Relaxed structures from a DFT study of Sn on Zn's site in ZnS (F-43m)

They can include metastable forms and reference structures, such as a clean host or a free molecule. Learned potentials proposed many of the starting structures, and made any amorphous part.

A periodic cell (108 S, 1 Sn and 107 Zn atoms, charge +2), relaxed in HSE06:
216
Lattice="0 16.1704 0 -16.1704 0 0 0 0 16.1704" pbc="T T T"
Zn -5.39 0 0.008
Zn -8.065 2.699 0.004
Zn -2.72 2.713 0.018
Zn -10.776 5.411 0.004
Zn -5.39 5.396 0.004
Zn -0.018 5.415 0.018
Zn -13.475 8.085 0.008
Zn -8.08 8.085 0.004
Zn -2.701 8.085 0.004
Zn -10.763 10.756 0.018
Zn -5.391 10.774 0.004
Zn -0.005 10.759 0.004
Zn -8.061 13.458 0.018
Zn -2.716 13.471 0.004
Zn -0.08 0.068 0.08
Zn -13.544 2.775 0.08
Zn -13.407 13.395 0.08
Zn -10.701 16.102 0.08
S -6.735 4.045 1.35
S -1.347 4.043 1.347
S -9.431 6.74 1.35
S -4.043 6.738 1.349
S -6.738 9.433 1.349
S -1.35 9.43 1.35
S -9.433 12.128 1.347
S -4.045 12.125 1.35
S -14.822 1.347 1.364
S -4.044 1.346 1.35
S -9.427 1.359 1.353
S -12.116 4.048 1.353
S -14.821 6.739 1.35
S -12.13 9.432 1.351
S -14.835 12.122 1.353
S -12.129 14.824 1.364
S -6.736 14.825 1.35
S -1.353 14.811 1.353
Zn -13.476 0 2.731
Zn -2.708 0.002 2.708
Zn -10.776 2.699 2.716
Zn -5.39 2.699 2.701
Zn -0.018 2.713 2.72
Zn -13.477 5.403 2.708
Zn -8.081 5.394 2.699
Zn -2.701 5.395 2.7
Zn -10.776 8.086 2.701
Zn -5.39 8.085 2.698
Zn -0.005 8.085 2.701
Zn -13.474 10.767 2.708
Zn -8.08 10.775 2.7
Zn -2.699 10.776 2.699
Zn -10.763 13.458 2.72
Zn -5.391 13.471 2.701
Zn -0.005 13.471 2.716
Zn -8.073 16.169 2.708
S -12.126 1.35 4.048
S -1.351 1.346 4.044
S -6.736 1.35 4.044
S -14.821 4.046 4.044
S -9.431 4.045 4.045
S -4.043 4.044 4.042
S -12.125 6.74 4.044
S -6.737 6.738 4.043
S -1.349 6.738 4.043
S -14.825 9.431 4.044
S -9.432 9.433 4.042
S -4.043 9.432 4.043
S -12.13 12.125 4.044
S -6.738 12.127 4.043
S -1.35 12.125 4.045
S -14.825 14.821 4.048
S -9.43 14.825 4.044
S -4.045 14.82 4.044
Zn -10.772 0 5.39
Zn -5.39 0 5.39
Zn -0.008 0 5.39
Zn -13.475 2.703 5.39
Zn -8.079 2.7 5.39
Zn -2.701 2.699 5.39
Zn -10.776 5.396 5.39
Zn -5.39 5.393 5.39
Zn -0.005 5.396 5.39
Zn -13.475 8.085 5.39
Zn -8.082 8.085 5.39
Zn -2.698 8.085 5.39
Zn -10.776 10.774 5.39
Zn -5.39 10.777 5.39
Zn -0.005 10.774 5.391
Zn -13.475 13.467 5.39
Zn -8.08 13.471 5.39
Zn -2.701 13.471 5.391
S -14.825 1.35 6.732
S -9.429 1.346 6.736
S -4.044 1.35 6.736
S -12.13 4.046 6.736
S -6.738 4.044 6.737
S -1.35 4.045 6.735
S -14.825 6.74 6.736
S -9.432 6.738 6.737
S -4.043 6.738 6.737
S -12.125 9.431 6.736
S -6.737 9.432 6.737
S -1.349 9.433 6.738
S -14.821 12.125 6.736
S -9.431 12.126 6.735
S -4.043 12.127 6.738
S -12.126 14.821 6.732
S -6.736 14.821 6.736
S -1.351 14.825 6.736
Zn -13.475 0 8.049
Zn -8.073 0.002 8.073
Zn -10.763 2.713 8.06
Zn -5.391 2.7 8.079
Zn -0.004 2.699 8.064
Zn -13.474 5.403 8.072
Zn -8.08 5.396 8.08
Zn -2.699 5.394 8.081
Zn -10.776 8.085 8.079
Zn -5.39 8.085 8.082
Zn -0.005 8.086 8.079
Zn -13.477 10.768 8.073
Zn -8.081 10.776 8.081
Zn -2.7 10.775 8.08
Zn -10.776 13.471 8.064
Zn -5.39 13.471 8.079
Zn -0.018 13.458 8.06
Zn -2.708 16.169 8.073
S -12.128 1.347 9.415
S -6.736 1.346 9.429
S -1.353 1.359 9.427
S -14.834 4.048 9.427
S -9.433 4.043 9.432
S -4.045 4.045 9.43
S -12.13 6.739 9.429
S -6.738 6.738 9.431
S -1.35 6.74 9.43
S -14.821 9.432 9.429
S -9.431 9.431 9.43
S -4.043 9.433 9.431
S -12.116 12.123 9.427
S -6.735 12.126 9.43
S -1.347 12.128 9.433
S -14.822 14.824 9.415
S -9.427 14.812 9.427
S -4.044 14.825 9.429
Zn -10.701 0.069 10.7
Zn -13.407 2.775 10.7
Zn -13.544 13.396 10.7
Zn -0.08 16.102 10.7
Zn -5.39 0 10.772
Zn -8.061 2.713 10.762
Zn -2.716 2.699 10.776
Zn -10.763 5.415 10.762
Zn -5.391 5.396 10.776
Zn -0.004 5.411 10.776
Zn -13.475 8.085 10.772
Zn -8.079 8.085 10.776
Zn -2.701 8.085 10.776
Zn -10.776 10.76 10.776
Zn -5.39 10.774 10.776
Zn -0.018 10.756 10.763
Zn -8.065 13.471 10.776
Zn -2.72 13.458 10.763
S -9.416 1.347 12.128
S -4.048 1.35 12.126
S -14.863 1.388 12.087
S -6.736 4.046 12.129
S -1.353 4.048 12.116
S -12.128 4.06 12.128
S -14.825 6.744 12.126
S -9.43 6.739 12.129
S -4.044 6.739 12.125
S -12.126 9.427 12.126
S -6.736 9.431 12.125
S -1.351 9.432 12.13
S -14.822 12.111 12.128
S -9.427 12.123 12.116
S -4.044 12.125 12.13
S -12.087 14.783 12.087
S -6.732 14.821 12.126
S -1.364 14.824 12.128
Zn -10.701 2.774 13.407
Zn -0.08 13.395 13.407
Sn -13.476 -0.001 13.476
Zn -8.05 0 13.475
Zn -2.731 0 13.475
Zn -5.39 2.703 13.475
Zn -0.08 2.775 13.544
Zn -13.475 5.426 13.475
Zn -8.073 5.403 13.473
Zn -2.708 5.403 13.477
Zn -10.772 8.085 13.475
Zn -5.39 8.085 13.475
Zn -0.008 8.085 13.475
Zn -13.476 10.745 13.475
Zn -8.073 10.768 13.477
Zn -2.708 10.768 13.474
Zn -10.701 13.396 13.544
Zn -5.39 13.467 13.475
S -6.732 1.35 14.825
S -1.364 1.347 14.822
S -9.427 4.048 14.834
S -4.044 4.046 14.821
S -14.822 4.06 14.822
S -12.126 6.743 14.825
S -6.736 6.739 14.825
S -1.351 6.739 14.821
S -14.825 9.427 14.825
S -9.43 9.432 14.821
S -4.045 9.431 14.825
S -12.129 12.111 14.822
S -6.736 12.125 14.821
S -1.353 12.122 14.834
S -9.416 14.824 14.822
S -4.048 14.821 14.825
S -12.087 1.388 14.863
S -14.864 14.782 14.864

The perfect supercell (108 S and 108 Zn atoms), relaxed in DD-r2SCAN:
216
Lattice="0 16.1704 0 -16.1704 0 0 0 0 16.1704" pbc="T T T"
Zn -10.78 0 0
Zn -5.39 0 0
Zn 0 0 0
Zn -13.475 2.695 0
Zn -8.085 2.695 0
Zn -2.695 2.695 0
Zn -10.78 5.39 0
Zn -5.39 5.39 0
Zn 0 5.39 0
Zn -13.475 8.085 0
Zn -8.085 8.085 0
Zn -2.695 8.085 0
Zn -10.78 10.78 0
Zn -5.39 10.78 0
Zn 0 10.78 0
Zn -13.475 13.475 0
Zn -8.085 13.475 0
Zn -2.695 13.475 0
S -14.823 1.348 1.348
S -9.433 1.348 1.348
S -4.043 1.348 1.348
S -12.128 4.043 1.348
S -6.738 4.043 1.348
S -1.348 4.043 1.348
S -14.823 6.738 1.348
S -9.433 6.738 1.348
S -4.043 6.738 1.348
S -12.128 9.433 1.348
S -6.738 9.433 1.348
S -1.348 9.433 1.348
S -14.823 12.128 1.348
S -9.433 12.128 1.348
S -4.043 12.128 1.348
S -12.128 14.823 1.348
S -6.738 14.823 1.348
S -1.348 14.823 1.348
Zn -13.475 0 2.695
Zn -8.085 0 2.695
Zn -2.695 0 2.695
Zn -10.78 2.695 2.695
Zn -5.39 2.695 2.695
Zn 0 2.695 2.695
Zn -13.475 5.39 2.695
Zn -8.085 5.39 2.695
Zn -2.695 5.39 2.695
Zn -10.78 8.085 2.695
Zn -5.39 8.085 2.695
Zn 0 8.085 2.695
Zn -13.475 10.78 2.695
Zn -8.085 10.78 2.695
Zn -2.695 10.78 2.695
Zn -10.78 13.475 2.695
Zn -5.39 13.475 2.695
Zn 0 13.475 2.695
S -12.128 1.348 4.043
S -6.738 1.348 4.043
S -1.348 1.348 4.043
S -14.823 4.043 4.043
S -9.433 4.043 4.043
S -4.043 4.043 4.043
S -12.128 6.738 4.043
S -6.738 6.738 4.043
S -1.348 6.738 4.043
S -14.823 9.433 4.043
S -9.433 9.433 4.043
S -4.043 9.433 4.043
S -12.128 12.128 4.043
S -6.738 12.128 4.043
S -1.348 12.128 4.043
S -14.823 14.823 4.043
S -9.433 14.823 4.043
S -4.043 14.823 4.043
Zn -10.78 0 5.39
Zn -5.39 0 5.39
Zn 0 0 5.39
Zn -13.475 2.695 5.39
Zn -8.085 2.695 5.39
Zn -2.695 2.695 5.39
Zn -10.78 5.39 5.39
Zn -5.39 5.39 5.39
Zn 0 5.39 5.39
Zn -13.475 8.085 5.39
Zn -8.085 8.085 5.39
Zn -2.695 8.085 5.39
Zn -10.78 10.78 5.39
Zn -5.39 10.78 5.39
Zn 0 10.78 5.39
Zn -13.475 13.475 5.39
Zn -8.085 13.475 5.39
Zn -2.695 13.475 5.39
S -14.823 1.348 6.738
S -9.433 1.348 6.738
S -4.043 1.348 6.738
S -12.128 4.043 6.738
S -6.738 4.043 6.738
S -1.348 4.043 6.738
S -14.823 6.738 6.738
S -9.433 6.738 6.738
S -4.043 6.738 6.738
S -12.128 9.433 6.738
S -6.738 9.433 6.738
S -1.348 9.433 6.738
S -14.823 12.128 6.738
S -9.433 12.128 6.738
S -4.043 12.128 6.738
S -12.128 14.823 6.738
S -6.738 14.823 6.738
S -1.348 14.823 6.738
Zn -13.475 0 8.085
Zn -8.085 0 8.085
Zn -2.695 0 8.085
Zn -10.78 2.695 8.085
Zn -5.39 2.695 8.085
Zn 0 2.695 8.085
Zn -13.475 5.39 8.085
Zn -8.085 5.39 8.085
Zn -2.695 5.39 8.085
Zn -10.78 8.085 8.085
Zn -5.39 8.085 8.085
Zn 0 8.085 8.085
Zn -13.475 10.78 8.085
Zn -8.085 10.78 8.085
Zn -2.695 10.78 8.085
Zn -10.78 13.475 8.085
Zn -5.39 13.475 8.085
Zn 0 13.475 8.085
S -12.128 1.348 9.433
S -6.738 1.348 9.433
S -1.348 1.348 9.433
S -14.823 4.043 9.433
S -9.433 4.043 9.433
S -4.043 4.043 9.433
S -12.128 6.738 9.433
S -6.738 6.738 9.433
S -1.348 6.738 9.433
S -14.823 9.433 9.433
S -9.433 9.433 9.433
S -4.043 9.433 9.433
S -12.128 12.128 9.433
S -6.738 12.128 9.433
S -1.348 12.128 9.433
S -14.823 14.823 9.433
S -9.433 14.823 9.433
S -4.043 14.823 9.433
Zn -10.78 0 10.78
Zn -5.39 0 10.78
Zn 0 0 10.78
Zn -13.475 2.695 10.78
Zn -8.085 2.695 10.78
Zn -2.695 2.695 10.78
Zn -10.78 5.39 10.78
Zn -5.39 5.39 10.78
Zn 0 5.39 10.78
Zn -13.475 8.085 10.78
Zn -8.085 8.085 10.78
Zn -2.695 8.085 10.78
Zn -10.78 10.78 10.78
Zn -5.39 10.78 10.78
Zn 0 10.78 10.78
Zn -13.475 13.475 10.78
Zn -8.085 13.475 10.78
Zn -2.695 13.475 10.78
S -14.823 1.348 12.128
S -9.433 1.348 12.128
S -4.043 1.348 12.128
S -12.128 4.043 12.128
S -6.738 4.043 12.128
S -1.348 4.043 12.128
S -14.823 6.738 12.128
S -9.433 6.738 12.128
S -4.043 6.738 12.128
S -12.128 9.433 12.128
S -6.738 9.433 12.128
S -1.348 9.433 12.128
S -14.823 12.128 12.128
S -9.433 12.128 12.128
S -4.043 12.128 12.128
S -12.128 14.823 12.128
S -6.738 14.823 12.128
S -1.348 14.823 12.128
Zn -13.475 0 13.475
Zn -8.085 0 13.475
Zn -2.695 0 13.475
Zn -10.78 2.695 13.475
Zn -5.39 2.695 13.475
Zn 0 2.695 13.475
Zn -13.475 5.39 13.475
Zn -8.085 5.39 13.475
Zn -2.695 5.39 13.475
Zn -10.78 8.085 13.475
Zn -5.39 8.085 13.475
Zn 0 8.085 13.475
Zn -13.475 10.78 13.475
Zn -8.085 10.78 13.475
Zn -2.695 10.78 13.475
Zn -10.78 13.475 13.475
Zn -5.39 13.475 13.475
Zn 0 13.475 13.475
S -12.128 1.348 14.823
S -6.738 1.348 14.823
S -1.348 1.348 14.823
S -14.823 4.043 14.823
S -9.433 4.043 14.823
S -4.043 4.043 14.823
S -12.128 6.738 14.823
S -6.738 6.738 14.823
S -1.348 6.738 14.823
S -14.823 9.433 14.823
S -9.433 9.433 14.823
S -4.043 9.433 14.823
S -12.128 12.128 14.823
S -6.738 12.128 14.823
S -1.348 12.128 14.823
S -14.823 14.823 14.823
S -9.433 14.823 14.823
S -4.043 14.823 14.823

The perfect supercell (108 S and 108 Zn atoms), relaxed in HISS:
216
Lattice="0 16.1704 0 -16.1704 0 0 0 0 16.1704" pbc="T T T"
Zn -10.78 0 0
Zn -5.39 0 0
Zn 0 0 0
Zn -13.475 2.695 0
Zn -8.085 2.695 0
Zn -2.695 2.695 0
Zn -10.78 5.39 0
Zn -5.39 5.39 0
Zn 0 5.39 0
Zn -13.475 8.085 0
Zn -8.085 8.085 0
Zn -2.695 8.085 0
Zn -10.78 10.78 0
Zn -5.39 10.78 0
Zn 0 10.78 0
Zn -13.475 13.475 0
Zn -8.085 13.475 0
Zn -2.695 13.475 0
S -14.823 1.348 1.348
S -9.433 1.348 1.348
S -4.043 1.348 1.348
S -12.128 4.043 1.348
S -6.738 4.043 1.348
S -1.348 4.043 1.348
S -14.823 6.738 1.348
S -9.433 6.738 1.348
S -4.043 6.738 1.348
S -12.128 9.433 1.348
S -6.738 9.433 1.348
S -1.348 9.433 1.348
S -14.823 12.128 1.348
S -9.433 12.128 1.348
S -4.043 12.128 1.348
S -12.128 14.823 1.348
S -6.738 14.823 1.348
S -1.348 14.823 1.348
Zn -13.475 0 2.695
Zn -8.085 0 2.695
Zn -2.695 0 2.695
Zn -10.78 2.695 2.695
Zn -5.39 2.695 2.695
Zn 0 2.695 2.695
Zn -13.475 5.39 2.695
Zn -8.085 5.39 2.695
Zn -2.695 5.39 2.695
Zn -10.78 8.085 2.695
Zn -5.39 8.085 2.695
Zn 0 8.085 2.695
Zn -13.475 10.78 2.695
Zn -8.085 10.78 2.695
Zn -2.695 10.78 2.695
Zn -10.78 13.475 2.695
Zn -5.39 13.475 2.695
Zn 0 13.475 2.695
S -12.128 1.348 4.043
S -6.738 1.348 4.043
S -1.348 1.348 4.043
S -14.823 4.043 4.043
S -9.433 4.043 4.043
S -4.043 4.043 4.043
S -12.128 6.738 4.043
S -6.738 6.738 4.043
S -1.348 6.738 4.043
S -14.823 9.433 4.043
S -9.433 9.433 4.043
S -4.043 9.433 4.043
S -12.128 12.128 4.043
S -6.738 12.128 4.043
S -1.348 12.128 4.043
S -14.823 14.823 4.043
S -9.433 14.823 4.043
S -4.043 14.823 4.043
Zn -10.78 0 5.39
Zn -5.39 0 5.39
Zn 0 0 5.39
Zn -13.475 2.695 5.39
Zn -8.085 2.695 5.39
Zn -2.695 2.695 5.39
Zn -10.78 5.39 5.39
Zn -5.39 5.39 5.39
Zn 0 5.39 5.39
Zn -13.475 8.085 5.39
Zn -8.085 8.085 5.39
Zn -2.695 8.085 5.39
Zn -10.78 10.78 5.39
Zn -5.39 10.78 5.39
Zn 0 10.78 5.39
Zn -13.475 13.475 5.39
Zn -8.085 13.475 5.39
Zn -2.695 13.475 5.39
S -14.823 1.348 6.738
S -9.433 1.348 6.738
S -4.043 1.348 6.738
S -12.128 4.043 6.738
S -6.738 4.043 6.738
S -1.348 4.043 6.738
S -14.823 6.738 6.738
S -9.433 6.738 6.738
S -4.043 6.738 6.738
S -12.128 9.433 6.738
S -6.738 9.433 6.738
S -1.348 9.433 6.738
S -14.823 12.128 6.738
S -9.433 12.128 6.738
S -4.043 12.128 6.738
S -12.128 14.823 6.738
S -6.738 14.823 6.738
S -1.348 14.823 6.738
Zn -13.475 0 8.085
Zn -8.085 0 8.085
Zn -2.695 0 8.085
Zn -10.78 2.695 8.085
Zn -5.39 2.695 8.085
Zn 0 2.695 8.085
Zn -13.475 5.39 8.085
Zn -8.085 5.39 8.085
Zn -2.695 5.39 8.085
Zn -10.78 8.085 8.085
Zn -5.39 8.085 8.085
Zn 0 8.085 8.085
Zn -13.475 10.78 8.085
Zn -8.085 10.78 8.085
Zn -2.695 10.78 8.085
Zn -10.78 13.475 8.085
Zn -5.39 13.475 8.085
Zn 0 13.475 8.085
S -12.128 1.348 9.433
S -6.738 1.348 9.433
S -1.348 1.348 9.433
S -14.823 4.043 9.433
S -9.433 4.043 9.433
S -4.043 4.043 9.433
S -12.128 6.738 9.433
S -6.738 6.738 9.433
S -1.348 6.738 9.433
S -14.823 9.433 9.433
S -9.433 9.433 9.433
S -4.043 9.433 9.433
S -12.128 12.128 9.433
S -6.738 12.128 9.433
S -1.348 12.128 9.433
S -14.823 14.823 9.433
S -9.433 14.823 9.433
S -4.043 14.823 9.433
Zn -10.78 0 10.78
Zn -5.39 0 10.78
Zn 0 0 10.78
Zn -13.475 2.695 10.78
Zn -8.085 2.695 10.78
Zn -2.695 2.695 10.78
Zn -10.78 5.39 10.78
Zn -5.39 5.39 10.78
Zn 0 5.39 10.78
Zn -13.475 8.085 10.78
Zn -8.085 8.085 10.78
Zn -2.695 8.085 10.78
Zn -10.78 10.78 10.78
Zn -5.39 10.78 10.78
Zn 0 10.78 10.78
Zn -13.475 13.475 10.78
Zn -8.085 13.475 10.78
Zn -2.695 13.475 10.78
S -14.823 1.348 12.128
S -9.433 1.348 12.128
S -4.043 1.348 12.128
S -12.128 4.043 12.128
S -6.738 4.043 12.128
S -1.348 4.043 12.128
S -14.823 6.738 12.128
S -9.433 6.738 12.128
S -4.043 6.738 12.128
S -12.128 9.433 12.128
S -6.738 9.433 12.128
S -1.348 9.433 12.128
S -14.823 12.128 12.128
S -9.433 12.128 12.128
S -4.043 12.128 12.128
S -12.128 14.823 12.128
S -6.738 14.823 12.128
S -1.348 14.823 12.128
Zn -13.475 0 13.475
Zn -8.085 0 13.475
Zn -2.695 0 13.475
Zn -10.78 2.695 13.475
Zn -5.39 2.695 13.475
Zn 0 2.695 13.475
Zn -13.475 5.39 13.475
Zn -8.085 5.39 13.475
Zn -2.695 5.39 13.475
Zn -10.78 8.085 13.475
Zn -5.39 8.085 13.475
Zn 0 8.085 13.475
Zn -13.475 10.78 13.475
Zn -8.085 10.78 13.475
Zn -2.695 10.78 13.475
Zn -10.78 13.475 13.475
Zn -5.39 13.475 13.475
Zn 0 13.475 13.475
S -12.128 1.348 14.823
S -6.738 1.348 14.823
S -1.348 1.348 14.823
S -14.823 4.043 14.823
S -9.433 4.043 14.823
S -4.043 4.043 14.823
S -12.128 6.738 14.823
S -6.738 6.738 14.823
S -1.348 6.738 14.823
S -14.823 9.433 14.823
S -9.433 9.433 14.823
S -4.043 9.433 14.823
S -12.128 12.128 14.823
S -6.738 12.128 14.823
S -1.348 12.128 14.823
S -14.823 14.823 14.823
S -9.433 14.823 14.823
S -4.043 14.823 14.823

The perfect supercell (108 S and 108 Zn atoms), relaxed in r2SCAN:
216
Lattice="0 16.1704 0 -16.1704 0 0 0 0 16.1704" pbc="T T T"
Zn -10.78 0 0
Zn -5.39 0 0
Zn 0 0 0
Zn -13.475 2.695 0
Zn -8.085 2.695 0
Zn -2.695 2.695 0
Zn -10.78 5.39 0
Zn -5.39 5.39 0
Zn 0 5.39 0
Zn -13.475 8.085 0
Zn -8.085 8.085 0
Zn -2.695 8.085 0
Zn -10.78 10.78 0
Zn -5.39 10.78 0
Zn 0 10.78 0
Zn -13.475 13.475 0
Zn -8.085 13.475 0
Zn -2.695 13.475 0
S -14.823 1.348 1.348
S -9.433 1.348 1.348
S -4.043 1.348 1.348
S -12.128 4.043 1.348
S -6.738 4.043 1.348
S -1.348 4.043 1.348
S -14.823 6.738 1.348
S -9.433 6.738 1.348
S -4.043 6.738 1.348
S -12.128 9.433 1.348
S -6.738 9.433 1.348
S -1.348 9.433 1.348
S -14.823 12.128 1.348
S -9.433 12.128 1.348
S -4.043 12.128 1.348
S -12.128 14.823 1.348
S -6.738 14.823 1.348
S -1.348 14.823 1.348
Zn -13.475 0 2.695
Zn -8.085 0 2.695
Zn -2.695 0 2.695
Zn -10.78 2.695 2.695
Zn -5.39 2.695 2.695
Zn 0 2.695 2.695
Zn -13.475 5.39 2.695
Zn -8.085 5.39 2.695
Zn -2.695 5.39 2.695
Zn -10.78 8.085 2.695
Zn -5.39 8.085 2.695
Zn 0 8.085 2.695
Zn -13.475 10.78 2.695
Zn -8.085 10.78 2.695
Zn -2.695 10.78 2.695
Zn -10.78 13.475 2.695
Zn -5.39 13.475 2.695
Zn 0 13.475 2.695
S -12.128 1.348 4.043
S -6.738 1.348 4.043
S -1.348 1.348 4.043
S -14.823 4.043 4.043
S -9.433 4.043 4.043
S -4.043 4.043 4.043
S -12.128 6.738 4.043
S -6.738 6.738 4.043
S -1.348 6.738 4.043
S -14.823 9.433 4.043
S -9.433 9.433 4.043
S -4.043 9.433 4.043
S -12.128 12.128 4.043
S -6.738 12.128 4.043
S -1.348 12.128 4.043
S -14.823 14.823 4.043
S -9.433 14.823 4.043
S -4.043 14.823 4.043
Zn -10.78 0 5.39
Zn -5.39 0 5.39
Zn 0 0 5.39
Zn -13.475 2.695 5.39
Zn -8.085 2.695 5.39
Zn -2.695 2.695 5.39
Zn -10.78 5.39 5.39
Zn -5.39 5.39 5.39
Zn 0 5.39 5.39
Zn -13.475 8.085 5.39
Zn -8.085 8.085 5.39
Zn -2.695 8.085 5.39
Zn -10.78 10.78 5.39
Zn -5.39 10.78 5.39
Zn 0 10.78 5.39
Zn -13.475 13.475 5.39
Zn -8.085 13.475 5.39
Zn -2.695 13.475 5.39
S -14.823 1.348 6.738
S -9.433 1.348 6.738
S -4.043 1.348 6.738
S -12.128 4.043 6.738
S -6.738 4.043 6.738
S -1.348 4.043 6.738
S -14.823 6.738 6.738
S -9.433 6.738 6.738
S -4.043 6.738 6.738
S -12.128 9.433 6.738
S -6.738 9.433 6.738
S -1.348 9.433 6.738
S -14.823 12.128 6.738
S -9.433 12.128 6.738
S -4.043 12.128 6.738
S -12.128 14.823 6.738
S -6.738 14.823 6.738
S -1.348 14.823 6.738
Zn -13.475 0 8.085
Zn -8.085 0 8.085
Zn -2.695 0 8.085
Zn -10.78 2.695 8.085
Zn -5.39 2.695 8.085
Zn 0 2.695 8.085
Zn -13.475 5.39 8.085
Zn -8.085 5.39 8.085
Zn -2.695 5.39 8.085
Zn -10.78 8.085 8.085
Zn -5.39 8.085 8.085
Zn 0 8.085 8.085
Zn -13.475 10.78 8.085
Zn -8.085 10.78 8.085
Zn -2.695 10.78 8.085
Zn -10.78 13.475 8.085
Zn -5.39 13.475 8.085
Zn 0 13.475 8.085
S -12.128 1.348 9.433
S -6.738 1.348 9.433
S -1.348 1.348 9.433
S -14.823 4.043 9.433
S -9.433 4.043 9.433
S -4.043 4.043 9.433
S -12.128 6.738 9.433
S -6.738 6.738 9.433
S -1.348 6.738 9.433
S -14.823 9.433 9.433
S -9.433 9.433 9.433
S -4.043 9.433 9.433
S -12.128 12.128 9.433
S -6.738 12.128 9.433
S -1.348 12.128 9.433
S -14.823 14.823 9.433
S -9.433 14.823 9.433
S -4.043 14.823 9.433
Zn -10.78 0 10.78
Zn -5.39 0 10.78
Zn 0 0 10.78
Zn -13.475 2.695 10.78
Zn -8.085 2.695 10.78
Zn -2.695 2.695 10.78
Zn -10.78 5.39 10.78
Zn -5.39 5.39 10.78
Zn 0 5.39 10.78
Zn -13.475 8.085 10.78
Zn -8.085 8.085 10.78
Zn -2.695 8.085 10.78
Zn -10.78 10.78 10.78
Zn -5.39 10.78 10.78
Zn 0 10.78 10.78
Zn -13.475 13.475 10.78
Zn -8.085 13.475 10.78
Zn -2.695 13.475 10.78
S -14.823 1.348 12.128
S -9.433 1.348 12.128
S -4.043 1.348 12.128
S -12.128 4.043 12.128
S -6.738 4.043 12.128
S -1.348 4.043 12.128
S -14.823 6.738 12.128
S -9.433 6.738 12.128
S -4.043 6.738 12.128
S -12.128 9.433 12.128
S -6.738 9.433 12.128
S -1.348 9.433 12.128
S -14.823 12.128 12.128
S -9.433 12.128 12.128
S -4.043 12.128 12.128
S -12.128 14.823 12.128
S -6.738 14.823 12.128
S -1.348 14.823 12.128
Zn -13.475 0 13.475
Zn -8.085 0 13.475
Zn -2.695 0 13.475
Zn -10.78 2.695 13.475
Zn -5.39 2.695 13.475
Zn 0 2.695 13.475
Zn -13.475 5.39 13.475
Zn -8.085 5.39 13.475
Zn -2.695 5.39 13.475
Zn -10.78 8.085 13.475
Zn -5.39 8.085 13.475
Zn 0 8.085 13.475
Zn -13.475 10.78 13.475
Zn -8.085 10.78 13.475
Zn -2.695 10.78 13.475
Zn -10.78 13.475 13.475
Zn -5.39 13.475 13.475
Zn 0 13.475 13.475
S -12.128 1.348 14.823
S -6.738 1.348 14.823
S -1.348 1.348 14.823
S -14.823 4.043 14.823
S -9.433 4.043 14.823
S -4.043 4.043 14.823
S -12.128 6.738 14.823
S -6.738 6.738 14.823
S -1.348 6.738 14.823
S -14.823 9.433 14.823
S -9.433 9.433 14.823
S -4.043 9.433 14.823
S -12.128 12.128 14.823
S -6.738 12.128 14.823
S -1.348 12.128 14.823
S -14.823 14.823 14.823
S -9.433 14.823 14.823
S -4.043 14.823 14.823

The perfect supercell (32 S and 32 Zn atoms), relaxed in HSE06:
64
Lattice="0 10.7803 0 -10.7803 0 0 0 0 10.7803" pbc="T T T"
Zn -5.391 -0.001 0.001
Zn -0.001 -0.001 0.001
Zn -8.086 2.695 0.001
Zn -2.696 2.695 0.001
Zn -5.391 5.39 0.001
Zn -0.001 5.39 0.001
Zn -8.086 8.085 0.001
Zn -2.696 8.085 0.001
S -9.432 1.348 1.347
S -4.042 1.348 1.347
S -6.737 4.043 1.347
S -1.347 4.043 1.347
S -9.432 6.738 1.347
S -4.042 6.738 1.347
S -6.737 9.433 1.347
S -1.347 9.433 1.347
Zn -8.086 -0.001 2.696
Zn -2.696 -0.001 2.696
Zn -5.391 2.695 2.696
Zn -0.001 2.695 2.696
Zn -8.086 5.39 2.696
Zn -2.696 5.39 2.696
Zn -5.391 8.085 2.696
Zn -0.001 8.085 2.696
S -6.737 1.348 4.042
S -1.347 1.348 4.042
S -9.432 4.043 4.042
S -4.042 4.043 4.042
S -6.737 6.738 4.042
S -1.347 6.738 4.042
S -9.432 9.433 4.042
S -4.042 9.433 4.042
Zn -5.391 -0.001 5.391
Zn -0.001 -0.001 5.391
Zn -8.086 2.695 5.391
Zn -2.696 2.695 5.391
Zn -5.391 5.39 5.391
Zn -0.001 5.39 5.391
Zn -8.086 8.085 5.391
Zn -2.696 8.085 5.391
S -9.432 1.348 6.737
S -4.042 1.348 6.737
S -6.737 4.043 6.737
S -1.347 4.043 6.737
S -9.432 6.738 6.737
S -4.042 6.738 6.737
S -6.737 9.433 6.737
S -1.347 9.433 6.737
Zn -8.086 -0.001 8.086
Zn -2.696 -0.001 8.086
Zn -5.391 2.695 8.086
Zn -0.001 2.695 8.086
Zn -8.086 5.39 8.086
Zn -2.696 5.39 8.086
Zn -5.391 8.085 8.086
Zn -0.001 8.085 8.086
S -6.737 1.348 9.432
S -1.347 1.348 9.432
S -9.432 4.043 9.432
S -4.042 4.043 9.432
S -6.737 6.738 9.432
S -1.347 6.738 9.432
S -9.432 9.433 9.432
S -4.042 9.433 9.432
